Relaxed point defects in ScGe (P-62m)

Each is one defect in a periodic cell, named by the atoms that it adds and removes. Nearby atoms may have rearranged, and its site needn't be the most stable one. Unless it was free, the lattice is the bulk crystal's, which may come from another functional.

Ga in place of one Sc atom (GaGe36Sc35), relaxed in r2SCAN:
72
Lattice="0 0 -11.1434 0 -12.5399 0 -10.8598 6.2699 0" pbc="T T T"
Ge -7.25 -8.351 -9.859
Ge -7.25 -4.189 -9.859
Ge -10.858 -2.083 -9.84
Ge -3.625 -2.088 -9.833
Ge -10.858 2.083 -9.84
Ge -3.625 2.088 -9.833
Ge -10.845 -6.27 -9.67
Ge -3.626 -6.27 -9.626
Ge -7.232 0 -9.61
Sc -2.373 -8.427 -8.353
Sc -6.129 -6.27 -8.378
Sc -9.606 -4.11 -8.38
Sc -2.373 -4.113 -8.353
Sc -2.504 0 -8.352
Sc -9.606 4.11 -8.38
Sc -5.989 -2.16 -8.337
Sc -9.733 0 -8.349
Sc -5.989 2.16 -8.337
Ge -10.836 -6.27 -7.107
Ge -3.626 -6.27 -7.091
Ge -7.242 0 -7.077
Ge -3.611 -10.448 -6.871
Ge 0.001 -8.362 -6.875
Ge -7.247 -8.349 -6.876
Ge -7.247 -4.191 -6.876
Ge 0.001 -4.178 -6.875
Ge -3.611 -2.092 -6.871
Sc -1.142 -10.526 -5.572
Sc -4.797 -8.28 -5.572
Sc -8.529 -6.27 -5.572
Sc -1.294 -6.27 -5.572
Sc -4.797 -4.26 -5.572
Sc -8.41 -2.035 -5.572
Sc -1.142 -2.014 -5.572
Sc -4.904 0 -5.572
Sc -8.41 2.035 -5.572
Ge -3.611 -10.448 -4.273
Ge 0.001 -8.362 -4.268
Ge -7.247 -8.349 -4.267
Ge -7.247 -4.191 -4.267
Ge 0.001 -4.178 -4.268
Ge -3.611 -2.092 -4.273
Ge -3.626 -6.27 -4.053
Ge -7.242 0 -4.066
Ge -10.836 -6.27 -4.036
Sc -2.373 -8.427 -2.791
Sc -6.129 -6.27 -2.765
Sc -9.606 -4.11 -2.763
Sc -2.373 -4.113 -2.791
Sc -5.989 -2.16 -2.806
Sc -9.733 0 -2.795
Sc -2.504 0 -2.792
Sc -5.989 2.16 -2.806
Sc -9.606 4.11 -2.763
Ge -10.845 -6.27 -1.474
Ge -3.626 -6.27 -1.517
Ge -7.232 0 -1.533
Ge -7.25 -8.351 -1.284
Ge -7.25 -4.189 -1.284
Ge -10.858 -2.083 -1.304
Ge -3.625 -2.088 -1.31
Ge -10.858 2.083 -1.304
Ge -3.625 2.088 -1.31
Sc -1.183 -10.488 0
Sc -4.769 -8.292 0
Ga -8.54 -6.27 0
Sc -1.295 -6.27 0
Sc -4.769 -4.248 0
Sc -1.183 -2.052 0
Sc -8.406 -1.994 0
Sc -4.915 0 0
Sc -8.406 1.994 0

Ga in place of one Ge atom (GaGe35Sc36), relaxed in r2SCAN:
72
Lattice="0 0 -11.1434 0 -12.5399 0 -10.8598 6.2699 0" pbc="T T T"
Ge -7.228 -4.184 -9.852
Ge -0.002 -4.168 -9.852
Ge -3.629 2.082 -9.852
Ga 0 -8.36 -9.761
Ge -3.62 -2.09 -9.838
Ge -7.24 4.18 -9.841
Ge -3.625 -6.262 -9.626
Ge -7.23 0.001 -9.626
Ge -0.004 -0.009 -9.626
Sc -2.438 -8.435 -8.354
Sc -6.117 -6.269 -8.357
Sc -9.575 -4.164 -8.354
Sc -2.368 -4.109 -8.358
Sc -5.995 -2.165 -8.358
Sc -2.497 0.004 -8.358
Sc -9.706 0.059 -8.354
Sc -5.991 2.162 -8.357
Sc -9.612 4.107 -8.357
Ge -3.622 -6.263 -7.085
Ge -7.232 -0.002 -7.085
Ge -0.005 -0.006 -7.085
Ge 0 -8.36 -6.987
Ge -7.233 -4.179 -6.861
Ge -0.004 -4.174 -6.861
Ge -3.62 -2.09 -6.877
Ge -3.623 2.084 -6.861
Ge -7.24 4.18 -6.874
Sc -1.152 -10.499 -5.58
Sc -4.789 -8.284 -5.569
Sc -8.531 -6.275 -5.569
Sc -1.277 -6.293 -5.58
Sc -4.779 -4.249 -5.569
Sc -8.431 -2.018 -5.58
Sc -1.17 -2.014 -5.569
Sc -4.91 -0.006 -5.569
Sc -8.4 2.019 -5.569
Ge -7.239 -4.178 -4.277
Ge -0.003 -4.18 -4.277
Ge -3.62 -2.09 -4.266
Ge -3.618 2.088 -4.277
Ge -7.24 4.18 -4.267
Ge 0 -8.36 -4.195
Ge -0.004 -12.536 -4.058
Ge -3.615 -6.269 -4.058
Ge -7.241 -0.005 -4.058
Sc -2.407 -8.435 -2.779
Sc -6.113 -6.267 -2.787
Sc -9.592 -4.137 -2.779
Sc -2.368 -4.11 -2.789
Sc -5.995 -2.164 -2.789
Sc -9.721 0.032 -2.779
Sc -2.497 0.004 -2.789
Sc -5.991 2.157 -2.787
Sc -9.616 4.11 -2.787
Ge -3.62 -6.267 -1.518
Ge -7.237 -0.001 -1.518
Ge -0.002 -0.002 -1.518
Ge 0 -8.36 -1.347
Ge -7.232 -4.184 -1.294
Ge -0.001 -4.171 -1.294
Ge -3.62 -2.09 -1.308
Ge -3.627 2.085 -1.294
Ge -7.24 4.18 -1.304
Sc -1.166 -10.524 -0.003
Sc -4.788 -8.283 0.001
Sc -8.532 -6.275 0.001
Sc -1.291 -6.268 -0.003
Sc -4.775 -4.247 -0.001
Sc -8.402 -2.018 -0.003
Sc -1.174 -2.012 -0.001
Sc -4.911 -0.011 -0.001
Sc -8.4 2.018 0.001
